Relaxed structures: Fm-3m LiCl(100) on R-3m CuAlO2(01-12)

5 cells of LiCl(100) on 4 of CuAlO2(01-12), with [031] along [4-1-3-1]; the film is strained by +3.5% and −0.2% in the plane and −0.9% along its normal. The learned potential PET-MAD placed the film on the substrate, for up to three pairs of terminations. DFT then relaxed up to 6 Å on each side of the interface, with the rest of the substrate held and the rest of the film rigid, and the same atoms of each slab alone.

The interface (32 Al, 40 Cl, 32 Cu, 40 Li and 64 O atoms), relaxed in r2SCAN+rVV10:
208
Lattice="5.6686 5.8806 0 -5.6686 5.8806 0 0 0 51.2" pbc="T T F"
O -1.418 2.818 6.731
O 1.416 2.818 6.731
O -1.418 8.699 6.731
O 1.416 8.699 6.731
Cu -4.251 6.912 7.219
Cu -1.417 6.912 7.219
Cu 1.417 6.912 7.219
Cu 4.252 6.912 7.219
Al -2.835 3.791 7.296
Al -0.001 3.791 7.296
Al 2.834 3.791 7.296
Al -0.001 9.671 7.296
O -4.252 5.087 7.641
O -1.418 5.087 7.641
O 1.416 5.087 7.641
O 4.251 5.087 7.641
O -2.835 3.541 9.129
O -0.001 3.541 9.129
O 2.833 3.541 9.129
O -0.001 9.421 9.129
Cu 0.001 1.752 9.601
Al -4.253 4.711 9.57
Al -1.418 4.711 9.57
Al 1.416 4.711 9.57
Al 4.25 4.711 9.57
Cu -2.833 7.633 9.601
Cu 0.001 7.633 9.601
Cu 2.835 7.633 9.601
O -2.835 5.853 10.078
O 0 5.853 10.078
O 2.834 5.853 10.078
O 0 11.734 10.078
O -1.417 4.255 11.427
O 1.417 4.255 11.427
O -1.417 10.135 11.427
O 1.417 10.135 11.427
Cu -1.417 2.466 11.936
Cu 1.417 2.466 11.936
Al -2.834 5.406 11.936
Al 0 5.406 11.936
Al 2.834 5.406 11.936
Cu -1.417 8.346 11.936
Cu 1.417 8.346 11.936
Al 0 11.286 11.936
O -4.252 6.558 12.454
O -1.417 6.558 12.454
O 1.417 6.558 12.454
O 4.252 6.558 12.454
O -2.834 4.937 13.776
O 0 4.937 13.776
O 2.834 4.937 13.776
O 0 10.818 13.776
Cu -2.834 3.149 14.294
Cu 0 3.148 14.294
Cu 2.834 3.148 14.294
Al -4.252 6.089 14.294
Al -1.417 6.089 14.294
Al 1.417 6.089 14.294
Al 4.252 6.089 14.294
Cu 0 9.029 14.294
O 0 1.36 14.812
O -2.834 7.241 14.812
O 0 7.241 14.812
O 2.834 7.241 14.812
O -4.252 5.62 16.133
O -1.417 5.62 16.133
O 1.417 5.62 16.133
O 4.252 5.62 16.133
Al 0 0.891 16.651
Cu -1.417 3.832 16.651
Cu 1.417 3.832 16.651
Al -2.834 6.772 16.651
Al 0 6.772 16.651
Al 2.834 6.772 16.651
Cu -1.417 9.712 16.651
Cu 1.417 9.712 16.651
O -1.417 2.043 17.17
O 1.417 2.043 17.17
O -1.417 7.924 17.17
O 1.417 7.924 17.17
O 0 0.422 18.491
O -2.834 6.303 18.491
O 0 6.303 18.491
O 2.834 6.303 18.491
Al -1.417 1.574 19.009
Al 1.417 1.574 19.009
Cu -2.834 4.515 19.009
Cu 0 4.515 19.009
Cu 2.834 4.515 19.009
Al -1.417 7.455 19.009
Al 1.417 7.455 19.009
Cu 0 10.395 19.009
O -0.004 2.731 19.533
O -2.84 8.606 19.519
O 0.005 8.602 19.515
O 2.837 8.607 19.528
O -4.261 7 20.859
O -1.417 6.986 20.851
O 1.425 6.985 20.868
O 4.251 7.007 20.872
Cu -4.249 5.213 21.323
Cu 4.253 5.217 21.32
Al -0.004 2.276 21.394
Cu -1.417 5.211 21.368
Cu 1.412 5.204 21.388
Al -2.846 8.142 21.361
Al 0.004 8.12 21.355
Al 2.841 8.138 21.38
O -1.41 9.3 21.769
O 1.427 9.301 21.807
O -1.428 3.431 21.891
O 1.405 3.415 21.879
O -2.8 7.716 23.225
O -0.022 1.852 23.288
O 0.004 7.73 23.277
O 2.813 7.749 23.322
Cu -0.026 0.036 23.65
Cu -2.82 5.904 23.63
Al -1.415 9.024 23.573
Al 1.403 9.031 23.614
Al 1.437 3.037 23.748
Al -1.424 3.104 23.736
Cu 0.011 5.888 23.728
Cu 2.823 5.9 23.712
O -0.014 10.027 24.098
O 2.856 4.098 24.167
O 0.015 4.091 24.334
O -2.867 4.155 24.272
Cl 1.548 1.847 26.11
Li -2.971 4.625 26.196
Li 0.341 4.135 26.3
Cl -1.84 2.472 26.56
Cl -0.825 6.327 26.685
Li 4.878 6.083 26.9
Cl 2.614 5.155 26.983
Li -2.014 8.743 26.968
Cl 0.428 9.697 26.975
Li 1.452 7.329 27.068
Li -1.857 2.749 29.333
Cl 0.345 3.856 29.304
Cl -3.006 5.071 29.317
Li -0.813 6.17 29.262
Cl 4.976 6.28 29.326
Li 2.568 5.044 29.376
Li -4.164 7.425 29.441
Cl 1.517 7.418 29.418
Cl -1.949 8.56 29.352
Li 0.456 9.786 29.37
Cl -1.894 2.705 31.865
Li 0.373 3.881 31.865
Li -3.028 5.057 31.865
Cl 2.641 5.057 31.865
Cl -0.76 6.233 31.865
Li 4.908 6.233 31.865
Cl -4.161 7.409 31.865
Li 1.507 7.409 31.865
Li -1.894 8.585 31.865
Cl 0.373 9.761 31.865
Li -1.894 2.705 34.385
Cl 0.373 3.881 34.385
Cl -3.028 5.057 34.385
Li 2.641 5.057 34.385
Li -0.76 6.233 34.385
Cl 4.908 6.233 34.385
Li -4.161 7.409 34.385
Cl 1.507 7.409 34.385
Cl -1.894 8.585 34.385
Li 0.373 9.761 34.385
Cl -1.894 2.705 36.905
Li 0.373 3.881 36.905
Li -3.028 5.057 36.905
Cl 2.641 5.057 36.905
Cl -0.76 6.233 36.905
Li 4.908 6.233 36.905
Cl -4.161 7.409 36.905
Li 1.507 7.409 36.905
Li -1.894 8.585 36.905
Cl 0.373 9.761 36.905
Li -1.894 2.705 39.424
Cl 0.373 3.881 39.424
Cl -3.028 5.057 39.424
Li 2.641 5.057 39.424
Li -0.76 6.233 39.424
Cl 4.908 6.233 39.424
Li -4.161 7.409 39.424
Cl 1.507 7.409 39.424
Cl -1.894 8.585 39.424
Li 0.373 9.761 39.424
Cl -1.895 2.703 41.917
Cl 2.64 5.056 41.917
Cl -0.761 6.232 41.917
Cl -4.162 7.408 41.917
Cl 0.373 9.76 41.917
Li 0.383 3.889 41.982
Li -3.018 5.066 41.982
Li 4.918 6.242 41.982
Li 1.516 7.418 41.982
Li -1.885 8.594 41.982
Li -1.892 2.711 44.327
Li 2.643 5.064 44.327
Li -0.758 6.24 44.327
Li -4.16 7.416 44.327
Li 0.375 9.768 44.327
Cl 0.375 3.881 44.501
Cl -3.026 5.057 44.501
Cl 4.91 6.233 44.501
Cl 1.509 7.409 44.501
Cl -1.892 8.585 44.501

The strained slab of Fm-3m LiCl(100) alone (40 Cl and 40 Li atoms), relaxed in r2SCAN+rVV10:
80
Lattice="5.6686 5.8806 0 -5.6686 5.8806 0 0 0 30.72" pbc="T T F"
Cl -1.901 2.687 6.502
Cl 2.634 5.041 6.504
Cl -0.764 6.215 6.503
Cl -4.164 7.392 6.509
Cl 0.366 9.747 6.503
Li 0.355 3.872 6.687
Li -3.04 5.052 6.686
Li 4.912 6.228 6.685
Li 1.507 7.376 6.685
Li -1.9 8.594 6.684
Li -1.906 2.706 9.014
Li 2.639 5.042 9.019
Li -0.764 6.225 9.013
Li -4.171 7.404 9.016
Li 0.369 9.751 9.009
Cl 0.372 3.861 9.088
Cl -3.028 5.036 9.091
Cl 4.906 6.214 9.087
Cl 1.503 7.392 9.086
Cl -1.897 8.568 9.087
Cl -1.897 2.687 11.582
Li 0.37 3.864 11.582
Li -3.031 5.04 11.582
Cl 2.638 5.04 11.582
Cl -0.764 6.216 11.582
Li 4.905 6.216 11.582
Cl -4.165 7.392 11.582
Li 1.504 7.392 11.582
Li -1.897 8.568 11.582
Cl 0.37 9.744 11.582
Li -1.897 2.687 14.102
Cl 0.37 3.864 14.102
Cl -3.031 5.04 14.102
Li 2.638 5.04 14.102
Li -0.764 6.216 14.102
Cl 4.905 6.216 14.102
Li -4.165 7.392 14.102
Cl 1.504 7.392 14.102
Cl -1.897 8.568 14.102
Li 0.37 9.744 14.102
Cl -1.897 2.687 16.622
Li 0.37 3.864 16.622
Li -3.031 5.04 16.622
Cl 2.638 5.04 16.622
Cl -0.764 6.216 16.622
Li 4.905 6.216 16.622
Cl -4.165 7.392 16.622
Li 1.504 7.392 16.622
Li -1.897 8.568 16.622
Cl 0.37 9.744 16.622
Li -1.897 2.687 19.141
Cl 0.37 3.864 19.141
Cl -3.031 5.04 19.141
Li 2.638 5.04 19.141
Li -0.764 6.216 19.141
Cl 4.905 6.216 19.141
Li -4.165 7.392 19.141
Cl 1.504 7.392 19.141
Cl -1.897 8.568 19.141
Li 0.37 9.744 19.141
Cl -1.898 2.686 21.633
Cl 2.637 5.038 21.633
Cl -0.765 6.214 21.633
Cl -4.166 7.391 21.633
Cl 0.369 9.743 21.633
Li 0.379 3.872 21.698
Li -3.022 5.048 21.698
Li 4.914 6.224 21.698
Li 1.513 7.4 21.698
Li -1.888 8.577 21.698
Li -1.895 2.694 24.044
Li 2.639 5.046 24.044
Li -0.762 6.222 24.044
Li -4.163 7.399 24.044
Li 0.372 9.751 24.044
Cl 0.372 3.863 24.218
Cl -3.03 5.04 24.218
Cl 4.907 6.216 24.218
Cl 1.505 7.392 24.218
Cl -1.896 8.568 24.218
